Relaxed crystal structures

Ti3Cu2Ga (Fd-3m), relaxed in r2SCAN:
{"group": "Fd-3m", "origin": 2, "cell": {"a": 11.267}, "sites": [["Ti", "48f", 0.3177, 0.125, 0.125], ["Cu", "32e", 0.2902, 0.2902, 0.2902], ["Ga", "16d", 0.5, 0.5, 0.5]]}

Hf3Cu2Ga (Fd-3m), relaxed in r2SCAN:
{"group": "Fd-3m", "origin": 2, "cell": {"a": 11.748}, "sites": [["Hf", "48f", 0.3223, 0.125, 0.125], ["Cu", "32e", 0.2926, 0.2926, 0.2926], ["Ga", "16d", 0.5, 0.5, 0.5]]}

Sc3Cu2Ga (Fd-3m), relaxed in r2SCAN:
{"group": "Fd-3m", "origin": 2, "cell": {"a": 11.885}, "sites": [["Sc", "48f", 0.3201, 0.125, 0.125], ["Cu", "32e", 0.2927, 0.2927, 0.2927], ["Ga", "16d", 0.5, 0.5, 0.5]]}

Sc3Cu2Ga (F-43m), relaxed in r2SCAN:
{"group": "F-43m", "cell": {"a": 11.916}, "sites": [["Sc", "24f", 0.2021, 0, 0], ["Sc", "24g", 0.5582, 0.25, 0.25], ["Ga", "16e", 0.1666, 0.1666, 0.1666], ["Cu", "16e", 0.5801, 0.5801, 0.5801], ["Cu", "16e", 0.3737, 0.3737, 0.3737]]}

Sc6Cu3Ga (P4/nmm), relaxed in r2SCAN:
{"group": "P4/nmm", "origin": 2, "cell": {"a": 4.637, "c": 17.715}, "sites": [["Sc", "2c", 0.25, 0.25, 0.0008], ["Sc", "4f", 0.75, 0.25, 0.1339], ["Sc", "4f", 0.75, 0.25, 0.3128], ["Sc", "2b", 0.75, 0.25, 0.5], ["Cu", "2c", 0.25, 0.25, 0.2213], ["Cu", "2c", 0.25, 0.25, 0.777], ["Cu", "2c", 0.25, 0.25, 0.4092], ["Ga", "2c", 0.25, 0.25, 0.5923]]}
